Relaxed structures: Rh2Ge on InP(110)

The contact is strained to fit the semiconductor's face, in one or more orientations, and the learned potential PET-MAD chose the terminations. DFT then relaxed each cell, with the semiconductor's middle held.

A periodic cell with two interfaces (Ge28In37P35Rh58), relaxed in r2SCAN:
158
Lattice="4.1745 5.9036 0 -8.349 5.9036 0 1.4813 -0.3778 40.7221" pbc="T T T"
In -4.175 5.904 1.044
In 0 5.904 1.044
In 4.174 5.904 1.044
P -6.262 7.38 1.044
P -2.087 7.38 1.044
P 2.087 7.38 1.044
In -2.087 2.952 3.131
In 2.087 2.952 3.131
P -4.174 4.428 3.131
P 0 4.428 3.131
In -2.087 8.855 3.131
P -4.174 10.331 3.131
In -4.175 5.904 5.218
In 0 5.904 5.218
In 4.174 5.904 5.218
P -6.262 7.379 5.218
P -2.087 7.379 5.218
P 2.087 7.379 5.218
In 2.08 2.921 7.294
In -2.08 2.971 7.276
P 0.03 4.404 7.255
In -2.091 8.9 7.289
P -4.201 10.335 7.338
P -4.179 4.465 7.351
P -2.035 7.28 9.241
In 0.061 5.721 9.432
P -6.345 7.403 9.417
P 2.08 7.424 9.375
In 4.125 5.857 9.484
In -4.223 5.961 9.466
In -1.797 3.481 11.059
In 1.65 3.215 11.28
In -1.182 7.781 11.552
P -4.656 4.917 11.812
P -4.15 10.475 11.86
Rh -0.014 5.119 12.026
In 1.866 6.941 12.703
Rh -2.247 9.895 12.899
Rh -3.559 3.448 13.118
Rh -5.018 8.944 13.429
Rh -0.455 2.693 13.708
Rh -4.6 6.079 13.749
Rh 3.96 5.667 13.845
Ge -6.725 7.198 13.763
Ge -1.754 4.804 13.851
Ge -2.916 7.741 13.924
Ge 1.384 4.528 14.021
Rh -0.653 6.95 14.035
Rh 1.49 2.774 15.848
Ge -4.503 4.678 15.789
Ge -0.623 1.633 15.917
Rh -2.534 3.147 15.891
Rh -0.268 4.759 15.891
Rh -2.537 6.023 15.935
Rh -1.875 8.798 15.877
Ge -4.083 10.132 15.895
Rh -6.535 5.918 15.969
Rh -4.452 7.773 15.979
Rh 2.242 5.556 16.139
Ge 0.125 7.187 16.276
Rh 4.065 6.169 18.014
Ge -6.37 7.341 18.041
Ge -2.92 7.801 18.048
Rh -0.346 3.025 18.054
Rh 3.215 3.495 18.132
Ge -2.317 4.371 18.07
Rh -4.412 5.881 18.109
Rh -0.18 9.04 18.066
Rh -2.508 10.163 18.208
Ge 1.204 4.818 18.294
Rh -0.974 6.33 18.296
Rh 1.665 7.178 18.269
Ge -0.565 1.708 20.248
Rh 1.517 2.891 20.186
Rh -6.811 6.088 20.227
Rh -1.791 8.412 20.245
Rh -2.486 3.121 20.254
Ge -4.81 4.665 20.322
Rh -4.47 7.629 20.3
Ge -3.975 9.976 20.285
Rh 2.465 5.511 20.373
Rh -2.667 5.78 20.376
Ge 0.225 7.104 20.415
Rh -0.244 4.757 20.493
Ge -6.351 7.274 22.342
Rh -2.477 10.18 22.328
Rh 3.125 3.5 22.394
Ge -2.968 7.828 22.366
Rh -0.079 9.1 22.353
Rh -0.108 2.89 22.481
Ge -2.127 4.316 22.543
Rh 1.708 7.248 22.463
Ge 1.218 4.934 22.644
Rh -4.342 5.868 22.61
Rh 3.998 6.102 22.643
Rh -1.005 6.454 22.562
Rh -1.673 8.517 24.43
Rh -6.514 6.081 24.473
Rh -4.301 7.83 24.499
Ge -4.018 10.249 24.528
Rh -0.343 4.687 24.639
Ge -0.467 1.758 24.724
Rh -2.63 3.021 24.7
Rh 1.633 2.973 24.774
Ge -4.659 4.63 24.783
Rh 2.262 5.74 24.919
Rh -2.65 5.848 24.991
Ge 0.077 7 25.026
Ge -5.942 7.279 26.485
Ge -2.731 7.839 26.577
Rh -4.671 9.411 26.735
Rh 0.177 0.368 26.812
Ge 1.252 4.519 26.846
Rh -0.591 3.011 26.881
Ge -2.597 4.189 26.938
Rh -0.379 8.713 26.985
Rh -0.931 5.979 27.267
Rh -4.045 6.044 27.589
Rh 1.734 6.795 27.636
In -2.253 10.382 27.884
Rh 1.631 2.395 28.5
P -0.516 1.574 28.776
P -0.026 7.473 28.85
In 2.859 4.776 29.201
P -5.296 6.764 29.401
Rh -3.773 8.399 29.359
In -2.298 6.054 29.65
Rh 1.017 0.126 29.944
P -2.768 9.897 31.045
In -0.479 2.556 31.237
In -0.523 8.627 31.209
P -2.537 4.127 31.309
P 1.526 4.159 31.392
In -4.908 8.464 31.758
P -0.611 7.117 33.34
In -2.816 11.311 33.309
P -0.606 1.135 33.387
In -2.602 5.515 33.436
In 1.452 5.613 33.458
P -4.816 6.793 33.569
In -0.606 2.574 35.504
P -2.693 4.05 35.504
P 1.481 4.05 35.504
In -4.78 8.478 35.504
In -0.606 8.478 35.504
P -2.693 9.953 35.504
P -0.606 1.098 37.591
In -6.868 5.526 37.591
In -2.693 5.526 37.591
In 1.481 5.526 37.591
P -4.78 7.002 37.591
P -0.606 7.002 37.591
In -0.606 2.574 39.678
P -2.693 4.05 39.678
P 1.481 4.05 39.678
In -4.78 8.478 39.678
In -0.606 8.478 39.678
P -2.693 9.953 39.678
